Relaxed structures: R-3m Bi(01-12) on Fm-3m YN(100)

5 cells of Bi(01-12) on 9 of YN(100), with [21-3-2] along [011]; the film is strained by +2.5% and −3.2% in the plane and +0.5% along its normal. The learned potential PET-MAD placed the film on the substrate, for up to three pairs of terminations. DFT then relaxed up to 6 Å on each side of the interface, with the rest of the substrate held and the rest of the film rigid, and the same atoms of each slab alone.

The strained slab of R-3m Bi(01-12) alone (Bi40), relaxed in r2SCAN+rVV10:
40
Lattice="10.3662 0 0 0 10.3662 0 0 0 23.04" pbc="T T F"
Bi 8.994 1.855 6.688
Bi 2.774 3.928 6.688
Bi 6.92 6.001 6.688
Bi 0.7 8.074 6.688
Bi 4.847 10.148 6.688
Bi 2.041 0.923 6.808
Bi 6.188 2.996 6.808
Bi 10.334 5.069 6.808
Bi 4.114 7.143 6.808
Bi 8.261 9.216 6.808
Bi 9.268 1.947 9.781
Bi 3.049 4.021 9.781
Bi 7.195 6.094 9.781
Bi 0.975 8.167 9.781
Bi 5.121 10.241 9.781
Bi 1.74 0.82 9.894
Bi 5.887 2.893 9.894
Bi 10.033 4.966 9.894
Bi 3.813 7.039 9.894
Bi 7.96 9.113 9.894
Bi 8.998 1.904 13.227
Bi 2.778 3.977 13.227
Bi 6.925 6.051 13.227
Bi 0.705 8.124 13.227
Bi 4.851 10.197 13.227
Bi 2.008 1.004 13.276
Bi 6.154 3.077 13.276
Bi 10.301 5.15 13.276
Bi 4.081 7.223 13.276
Bi 8.227 9.296 13.276
Bi 9.239 2.013 16.268
Bi 3.02 4.086 16.268
Bi 7.166 6.159 16.268
Bi 0.946 8.232 16.268
Bi 5.093 10.305 16.268
Bi 1.681 0.823 16.353
Bi 5.828 2.896 16.353
Bi 9.974 4.97 16.353
Bi 3.755 7.043 16.353
Bi 7.901 9.116 16.353
